Relaxed structures: amorphous Zr69Nb31 oxide

A learned potential made each cell by melting and quenching, and DFT then relaxed it at 0 K.

A cell of the glass, with its volume free (Nb10O69Zr22), relaxed in r2SCAN+rVV10:
101
Lattice="10.8111 0 0 0 10.8111 0 0 0 10.8111" pbc="T T T"
O 5.947 3.281 0.156
Zr 5.885 8.629 0.326
O 0.596 1.288 0.42
O 4.084 4.907 0.422
O 9.76 10.107 0.622
Zr 2.689 8.15 0.711
O 5.636 1.085 1.15
O 8.711 1.586 1.202
O 1.38 3.934 1.207
O 7.439 4.92 1.25
O 5.607 6.728 1.178
O 0.652 8.339 1.359
O 7.141 9.684 1.537
Nb 0.794 10.405 1.613
Zr 7.242 2.809 1.74
O 4.373 9.122 1.658
Zr 10.551 2.796 1.814
O 8.505 7.597 1.786
O 2.451 0.013 2.206
O 10.505 5.885 2.409
O 2.688 7.12 2.529
Zr 4.507 0.209 2.636
O 8.937 3.636 2.701
O 10.709 1 2.783
Zr 8.621 5.717 2.901
Nb 7.783 8.941 3.112
Zr 0.689 7.348 3.247
Zr 4.687 6.435 3.278
O 6.552 2.266 3.52
O 3.886 1.856 3.632
O 0.719 3.433 3.589
O 6.066 5.012 3.558
O 0.422 9.462 3.572
O 6.399 7.874 3.835
O 3.523 4.85 3.91
O 6.127 10.406 3.909
O 8.599 10.368 4.011
O 9.25 7.602 4.152
O 3.694 10.033 4.398
Nb 10.539 0.154 4.6
Zr 5.053 3.437 4.568
Nb 1.714 4.293 4.807
O 9.094 5.144 4.89
O 1.118 6.114 4.851
O 1.279 0.92 5.139
Zr 7.172 1.07 5.127
O 9.254 1.667 5.108
O 4.419 7.203 5.227
Zr 5.224 9.166 5.379
Zr 3.269 0.936 5.573
O 3.132 3.14 5.668
O 5.259 1.669 5.773
Zr 9.472 3.478 5.908
O 7.28 3.139 5.977
Zr 9.462 6.855 6.131
O 0.635 3.745 6.254
O 10.104 10.241 6.316
O 6.905 10.272 6.412
O 5.098 4.522 6.486
O 0.402 7.911 6.808
O 4.186 10.298 6.779
O 7.46 5.832 6.854
Zr 4.447 6.45 7.192
O 8.685 8.211 7.278
O 2.599 1.593 7.539
O 5.515 8.226 7.474
Nb 6.879 4.29 7.596
O 10.168 5.684 7.65
Zr 3.636 3.299 7.714
O 2.807 5.191 7.673
O 8.817 3.495 7.84
O 2.921 7.682 7.783
Nb 10.698 9.489 7.933
Zr 7.24 9.232 8.126
O 1.714 10.031 8.161
Zr 1.228 6.536 8.302
O 5.489 2.771 8.424
Zr 3.787 9.443 8.515
O 10.658 0.817 8.794
O 5.398 5.548 8.85
O 9.038 9.841 9.138
O 0.815 4.659 9.31
O 0.081 8.053 9.3
Nb 9.631 4.6 9.366
Zr 1.838 0.998 9.456
O 7.57 4.725 9.462
O 5.905 10.051 9.506
O 3.804 0.463 9.607
O 7.669 1.218 9.571
O 2.794 2.975 9.678
O 7.434 7.884 9.942
Zr 5.627 1.362 9.954
O 4.163 8.174 10.081
Nb 9.348 0.84 10.256
O 2.076 6.538 10.324
O 9.801 3.087 10.467
O 9.595 6.08 10.473
Nb 2.322 4.592 10.659
Nb 6.006 5.186 10.741
Zr 9.332 8.102 10.713
O 1.863 9.933 10.712

A cell of the glass, with its volume free (Nb10O69Zr22), relaxed in r2SCAN+rVV10:
101
Lattice="11.0087 0 0 0 11.0087 0 0 0 11.0087" pbc="T T T"
Zr 1.195 0.274 0.091
O 10.17 0.197 0.315
O 9.494 3.384 0.435
O 6.537 3.834 0.454
O 1.196 4.942 0.478
Zr 6.449 5.883 0.509
O 4.732 9.719 0.92
O 5.494 1.097 0.998
Nb 2.514 6.328 1.06
O 6.804 7.877 1.06
O 9.782 8.139 1.15
Zr 2.186 3.207 1.191
O 3.693 4.902 1.172
O 0.644 1.956 1.414
Zr 9.57 1.757 1.622
Nb 8.314 9.053 1.626
O 9.806 5.555 1.923
O 2.015 10.471 1.854
Zr 5.75 2.84 2.033
Zr 3.967 0.199 2.174
O 8.664 10.902 2.227
O 3.675 2.348 2.261
O 1.035 7.153 2.278
O 3.357 7.535 2.348
O 7.613 2.068 2.528
O 5.791 6.109 2.515
Zr 5.244 8.24 2.534
O 1.658 4.039 3.048
Nb 10.192 6.978 3.022
O 6.653 9.736 2.95
O 8.401 7.818 3.283
Zr 1.94 8.898 3.343
O 3.883 9.759 3.531
O 5.486 1.146 3.642
Nb 7.337 0.449 3.693
O 10.854 8.874 3.673
O 9.97 2.053 3.754
O 5.832 3.795 3.824
O 5.584 7.767 4.498
Nb 2.603 4.065 4.625
Zr 5.778 5.696 4.598
O 10.348 6.096 4.615
O 8.631 10.233 4.564
O 3.664 5.63 4.732
O 1.27 10.441 4.894
Zr 7.381 8.592 5.136
O 7.584 1.76 5.231
O 3.519 2.555 5.172
O 2.303 8.085 5.257
Nb 10.378 9.851 5.378
Nb 9.521 2.267 5.517
Zr 5.537 2.44 5.481
O 7.492 6.394 5.526
O 6.339 10.456 5.452
O 9.391 8.288 5.919
O 9.009 4.018 6.031
O 1.625 4.71 6.021
O 9.868 0.501 6.244
O 5.611 4.32 6.31
Zr 9.296 5.974 6.36
Zr 2.379 6.556 6.536
O 0.152 2.661 6.556
Zr 2.228 9.901 6.625
O 0.251 6.545 7.11
O 0.316 9.48 7.103
O 5.165 1.445 7.186
O 6.923 8.578 7.162
O 2.477 0.684 7.4
O 4.077 9.338 7.376
Zr 5.764 10.457 7.362
O 4.084 6.168 7.493
O 2.05 8.032 8.077
O 9.052 6.989 8.239
Nb 5.37 4.928 8.26
Nb 0.127 2.797 8.395
O 7.194 4.431 8.433
Nb 10.922 7.909 8.409
O 9.062 2.133 8.484
O 7.35 10.692 8.637
Zr 3.46 1.74 8.725
O 1.869 3.183 8.774
O 4.54 3.492 8.992
Zr 7.699 8.441 8.968
O 9.623 9.315 8.973
O 10.196 4.322 9.178
O 4.622 0.117 9.321
O 0.235 1.064 9.255
Zr 3.644 8.798 9.406
Zr 9.198 0.324 9.485
O 5.733 8.88 9.548
O 5.595 6.148 9.753
Zr 8.134 3.389 9.884
O 0.204 7.109 10.04
O 2.144 9.94 9.97
O 7.798 1.408 10.625
O 3.104 7.221 10.605
Zr 6.124 10.807 10.626
O 8.241 5.726 10.654
O 2.717 1.647 10.782
O 7.922 9.731 10.83
Zr 10.241 5.494 10.947

A cell of the glass, with its volume free (Nb10O69Zr22), relaxed in r2SCAN+rVV10:
101
Lattice="10.7678 0 0 0 10.7678 0 0 0 10.7678" pbc="T T T"
Zr 8.155 8.918 0.047
O 7.131 0.178 0.083
O 10.158 9.934 0.071
O 9.513 7.367 0.212
O 1.441 1.808 0.295
O 4.264 1.797 0.3
Zr 5.021 8.005 0.259
O 9.539 1.796 0.436
O 5.425 5.906 0.442
O 1.472 6.704 0.383
O 1.725 9.494 0.858
O 0.047 4.34 1.071
Nb 6.46 4.589 1.138
O 4.351 9.805 1.197
O 6.631 8.267 1.432
Zr 0.373 0.385 1.476
Nb 8.094 1.081 1.528
Zr 9.489 5.731 1.541
Zr 3.056 2.867 1.685
O 3.558 7.488 1.805
O 8.443 9.805 1.934
O 5.105 3.596 2.045
O 2.528 0.703 2.09
O 7.407 2.745 2.054
O 7.529 5.54 2.383
Zr 1.912 6.283 2.365
O 2.71 4.574 2.537
O 10.707 6.67 2.748
Zr 3.02 9.31 2.653
O 9.595 0.942 2.799
O 6.515 0.579 2.859
Nb 7.219 9.022 3.294
Nb 5.853 2.266 3.445
O 1.032 2.53 3.362
O 0.866 10.295 3.378
O 3.902 2.216 3.53
O 9.397 4.442 3.564
O 8.006 7.474 3.877
O 2.067 7.696 3.953
O 5.535 8.929 4.09
Zr 2.289 1.106 4.296
O 6.684 3.753 4.382
O 3.517 10.323 4.361
Nb 10.709 3.604 4.484
O 1.327 5.037 4.649
O 8.086 10.054 4.624
Zr 7.917 5.654 4.654
Zr 10.002 10.743 4.677
O 9.649 2.056 5.115
O 5.61 1.608 5.289
Nb 0.919 7.395 5.467
O 10.3 8.703 5.548
O 4.078 4.583 5.635
Zr 5.176 10.133 5.732
O 1.01 0.43 5.769
O 9.63 6.079 5.78
O 2.416 2.453 6.05
O 6.483 5.715 6.03
Zr 5.873 3.571 6.297
Nb 2.41 4.346 6.261
O 0.033 3.779 6.509
O 2.032 8.44 6.474
O 9.441 0.108 6.805
O 7.603 7.972 6.84
O 7.828 3.508 6.878
O 1.34 6.045 6.901
O 4.859 8.235 6.865
O 3.607 10.443 7.025
O 6.587 10.451 7.081
Zr 9.482 2.167 7.212
Nb 8.991 9.021 7.303
Zr 1.829 0.77 7.612
Zr 10.067 5.538 7.721
Zr 6.202 6.797 7.879
O 5.631 2.187 7.98
Nb 3.365 8.686 8.015
O 3.042 4.297 8.093
O 5.74 4.684 8.277
O 10.134 7.816 8.259
O 0.347 1.852 8.45
O 8.046 5.75 8.372
O 9.483 3.763 8.728
Zr 6.638 0.512 8.821
O 8.069 1.863 8.782
O 3.173 1.538 8.892
O 1.954 7.662 8.903
O 8.32 9.791 8.902
Nb 7.501 3.907 8.979
O 4.26 6.995 9.002
O 1.786 10.062 9.014
O 0.664 4.993 9.222
Zr 4.332 3.091 9.379
Zr 2.48 5.761 9.533
O 4.385 9.615 9.48
O 6.639 7.947 9.635
Zr 0.062 3.142 10.249
Zr 0.555 8.362 10.243
O 6.226 3.254 10.337
Zr 3.141 0.164 10.633
O 3.113 4.187 10.688
O 8.148 4.659 10.765

A cell of the glass, with its volume free (Nb10O69Zr22), relaxed in r2SCAN+rVV10:
101
Lattice="10.7849 0 0 0 10.7849 0 0 0 10.7849" pbc="T T T"
O 8.585 4.434 0.082
O 4.435 3.852 0.432
O 1.581 4.744 0.505
O 3.525 0.613 0.743
Zr 2.257 9.76 0.816
O 9.118 1.026 0.851
O 3.631 6.387 0.943
O 6.181 5.907 0.982
O 5.778 1.776 1.141
O 7.651 7.995 1.132
Zr 1.04 6.639 1.176
O 6.233 9.906 1.19
Nb 8.197 9.922 1.167
Nb 5.569 7.968 1.346
Zr 8.174 5.831 1.439
O 10 6.53 1.583
O 3.994 9.095 1.728
Nb 3.119 4.606 1.76
O 9.702 9.37 2.137
Zr 5.926 3.41 2.329
O 1.479 8.289 2.349
Zr 4.884 0.321 2.356
O 7.94 3.661 2.39
O 1.18 0.106 2.517
O 2.879 2.875 2.45
Zr 9.074 2.034 2.713
O 7.773 0.302 2.799
O 1.904 5.688 2.914
O 4.582 4.867 3.021
O 5.613 7.458 3.086
O 0.062 2.55 3.256
O 7.843 6.162 3.484
O 5.384 1.979 3.622
Nb 0.202 9.64 3.562
O 3.335 0.277 3.831
Zr 1.859 1.78 3.804
O 5.485 9.978 4.068
Zr 1.823 7.163 4.32
O 10.52 7.772 4.29
O 6.395 4.096 4.476
Zr 5.455 6.052 4.504
O 7.887 8.812 4.506
O 8.35 1.991 4.726
O 9.957 10.702 4.669
Nb 8.73 7.205 4.829
O 3.763 7.52 4.849
O 1.81 9.219 4.791
Zr 7.377 10.748 4.825
Nb 3.86 9.622 5.153
O 3.134 2.555 5.345
O 9.67 5.438 5.279
Zr 5.127 2.822 5.613
Zr 8.179 4.011 5.56
O 1.093 1.367 5.706
O 6.992 6.255 5.819
O 4.379 4.936 5.932
O 1.523 5.995 5.876
O 5.998 0.931 6.003
O 9.928 3.181 6.411
O 5.087 9.171 6.465
Zr 10.056 1.231 6.57
O 3.132 0.033 6.678
O 8.858 7.695 6.741
O 8.297 10.721 6.852
O 7.003 3.092 6.951
Zr 10.741 5.054 7.047
Nb 2.547 1.761 7.159
Zr 3.131 5.824 7.227
O 1.774 3.901 7.384
O 4.412 2.341 7.515
O 8.574 5.092 7.51
O 2.873 7.996 7.493
Zr 7.114 6.593 7.83
Zr 6.796 1.164 7.883
O 4.983 6.711 7.981
O 10.702 9.366 7.999
O 0.627 1.331 8.161
O 6.867 8.688 8.217
O 0.887 6.611 8.289
Zr 4.672 8.934 8.447
Nb 8.788 8.864 8.391
O 8.874 1.709 8.628
Nb 1.404 8.386 8.671
O 10.427 4.18 8.905
O 5.338 0.132 8.981
Zr 8.224 3.777 9.104
O 3.178 5.094 9.125
O 6.619 5.156 9.174
O 2.763 2.114 9.255
O 8.765 7.296 9.263
O 6.493 2.454 9.462
Zr 1.484 3.7 9.51
O 2.934 9.46 9.518
Nb 10.314 1.024 9.989
O 8.688 10.019 10.005
Zr 4.647 1.78 10.119
Zr 4.866 5.753 10.07
O 5.168 7.831 10.191
O 1.289 7.99 10.542
O 0.641 10.454 10.486
O 0.38 2.4 10.75

A cell of the glass, with its volume free (Nb10O69Zr22), relaxed in r2SCAN+rVV10:
101
Lattice="10.6703 0 0 0 10.6703 0 0 0 10.6703" pbc="T T T"
O 6.162 2.984 0.131
O 4.587 4.955 0.09
O 7.004 6.119 0.234
Nb 3.945 8.837 0.285
O 4.624 0.008 0.517
O 3.226 2.735 0.501
O 0.174 3.046 0.47
O 10.049 5.355 0.767
Zr 8.766 2.08 0.947
Zr 2.759 5.736 0.946
Zr 8.981 7.121 0.929
Zr 6.86 9.668 1.007
O 10.645 8.059 1.37
O 1.663 0.818 1.527
O 7.503 0.748 1.609
O 8.178 3.885 1.709
Zr 6.156 4.415 1.823
O 2.961 7.685 1.75
O 5.197 8.679 1.903
Zr 1.361 9.309 2.048
Zr 3.824 1.273 2.177
O 8.136 8.661 2.239
O 1.421 5.117 2.319
O 5.208 2.754 2.517
O 9.9 2.211 2.62
Zr 10.111 4.352 2.61
O 4.033 5.252 2.556
O 6.409 6.333 2.784
O 9.18 6.379 3.001
O 10.588 10.294 3.125
O 2.712 2.506 3.328
Zr 4.695 7.25 3.338
O 2.872 10.222 3.255
Zr 0.949 1.394 3.664
O 6.73 4.126 3.836
Zr 9.492 8.59 3.839
O 0.953 8.153 3.882
O 4.888 0.822 3.97
O 0.708 3.523 4.096
Zr 2.531 4.556 4.075
Zr 7.676 5.843 4.445
O 2.954 6.661 4.37
Zr 5.606 2.668 4.603
O 9.25 4.496 4.602
O 7.712 7.911 4.751
O 4.91 8.601 4.837
O 7.235 1.52 5.063
Zr 3.817 10.313 5.196
O 4.146 4.032 5.286
O 9.08 10.035 5.278
O 2.012 0.795 5.443
O 10.376 1.812 5.419
O 5.739 6.238 5.382
O 1.069 5.497 5.529
Nb 1.563 7.402 5.529
O 10.24 7.656 5.798
Nb 8.713 1 5.943
Nb 10.407 3.797 5.91
Zr 6.493 8.104 6.336
O 1.691 3.426 6.394
O 6.297 3.705 6.431
O 2.412 8.942 6.397
O 4.208 1.048 6.692
O 8.184 6.151 6.651
O 8.859 3.056 6.798
Nb 5.027 5.14 6.833
O 3.347 6.115 6.843
O 5.845 9.878 6.903
Zr 2.398 1.744 7.247
Nb 9.482 7.164 7.591
O 10.47 4.838 7.68
O 1.107 7.12 7.703
O 8.105 8.524 7.71
O 8.388 0.796 7.804
Zr 1.935 5.055 7.789
O 5.632 6.908 7.849
O 3.732 3.934 8.127
Zr 7.38 3.208 8.167
O 1.348 0.364 8.372
Zr 1.769 9.032 8.442
Zr 5.194 0.1 8.533
O 5.814 2.057 8.532
O 10.328 9 8.56
O 6.04 4.713 8.687
O 1.169 3.032 8.853
O 3.751 9.37 8.882
O 3.475 1.468 9.152
Nb 8.858 10.099 9.171
O 9.467 6.357 9.355
O 8.788 3.366 9.642
O 6.973 10.585 9.668
Nb 4.583 3.093 9.8
Nb 10.417 4.448 9.788
Nb 5.598 6.457 9.752
O 1.597 5.327 9.879
O 3.686 7.036 10.079
O 5.753 8.374 10.153
O 9.855 0.642 10.27
Zr 1.464 1.566 10.269
O 8.395 8.771 10.468
O 2.042 9.358 10.642

A cell of the glass, with its volume free (Nb10O69Zr22), relaxed in r2SCAN+rVV10:
101
Lattice="10.8466 0 0 0 10.8466 0 0 0 10.8466" pbc="T T T"
O 8.819 5.625 0.005
O 9.114 1.017 0.119
O 8.078 8.72 0.077
O 3.365 1.423 0.177
Zr 5.263 2.674 0.177
O 6.533 1.16 0.586
O 0.732 1.651 0.572
O 2.478 7.264 0.573
Nb 4.017 6.235 0.847
O 9.248 3.383 0.911
Zr 2.112 3.16 0.972
O 6.759 3.375 1.618
O 5.133 7.533 1.56
O 10.472 9.717 1.554
Nb 9.54 5.355 1.749
Zr 8.177 1.865 1.814
O 10.379 7.001 1.769
O 2.794 4.999 2.014
Zr 8.76 8.523 1.987
O 5.243 5.084 2.084
O 4.36 2.319 2.182
O 0.399 4.259 2.201
O 7.952 10.586 2.173
O 2.388 10.117 2.373
O 8.048 6.383 2.509
O 1.786 2.28 2.915
Zr 0.879 8.968 2.994
Zr 3.227 0.82 3.159
O 9.822 1.623 3.155
Nb 5.63 3.5 3.236
Zr 6.107 6.673 3.184
O 7.11 8.557 3.327
O 1.589 7.131 3.462
O 9.271 4.148 3.628
O 6.801 1.897 3.65
Nb 0.079 2.966 3.703
Nb 2.51 5.625 3.814
Zr 6.762 10.634 3.795
O 9.697 8.569 3.94
O 4.165 6.667 3.974
O 4.804 10.531 4.022
O 3.974 3.859 4.293
O 6.587 4.72 4.32
O 1.064 9.953 4.73
O 1.334 4.475 4.752
O 3.204 1.28 5.203
O 6.182 7.29 5.216
Zr 8.238 7.97 5.232
O 0.805 2.208 5.409
Zr 8.269 4.189 5.514
O 7.555 10.044 5.491
O 3.198 8.76 5.612
O 8.536 6.119 5.729
Zr 2.752 3.211 5.842
O 2.95 5.835 5.95
Nb 4.327 7.301 5.887
O 0.409 7.307 5.971
Zr 4.15 10.521 6.184
O 8.637 2.025 6.328
O 10.131 4.173 6.343
Nb 0.331 9.19 6.296
O 5.748 1.121 6.543
O 10.301 0.141 6.689
O 9.232 8.7 6.928
O 5.238 8.922 6.957
Zr 10.509 2.248 7.112
Zr 0.474 5.672 7.095
O 7.099 4.027 7.25
Zr 8.344 10.828 7.2
O 4.328 3.497 7.325
O 1.713 3.876 7.508
O 4.724 6.493 7.606
Nb 6.077 2.439 7.829
O 1.29 9.121 7.799
O 3.282 0.299 7.889
O 9.828 6.255 8.331
Zr 3.549 5.013 8.533
O 7.234 9.37 8.471
O 7.445 1.23 8.628
O 1.938 6.277 8.572
O 9.446 3.478 8.771
Zr 5.56 8.139 8.808
O 7.259 6.836 8.873
O 0.135 1.432 8.963
Zr 8.99 8.074 9.022
Zr 7.988 4.963 9.095
O 3.63 8.778 9.14
O 9.328 10.225 9.093
O 4.96 1.688 9.217
O 6.409 3.761 9.642
Zr 1.831 8.042 9.642
Nb 3.691 10.845 9.688
O 4.672 6.33 9.947
O 10.751 8.428 10.072
O 5.409 10.019 10.105
Zr 7.456 10.633 10.239
Nb 10.375 2.764 10.303
O 1.947 10.162 10.281
O 0.881 4.03 10.443
O 3.637 4.126 10.538
Zr 10.815 10.594 10.522
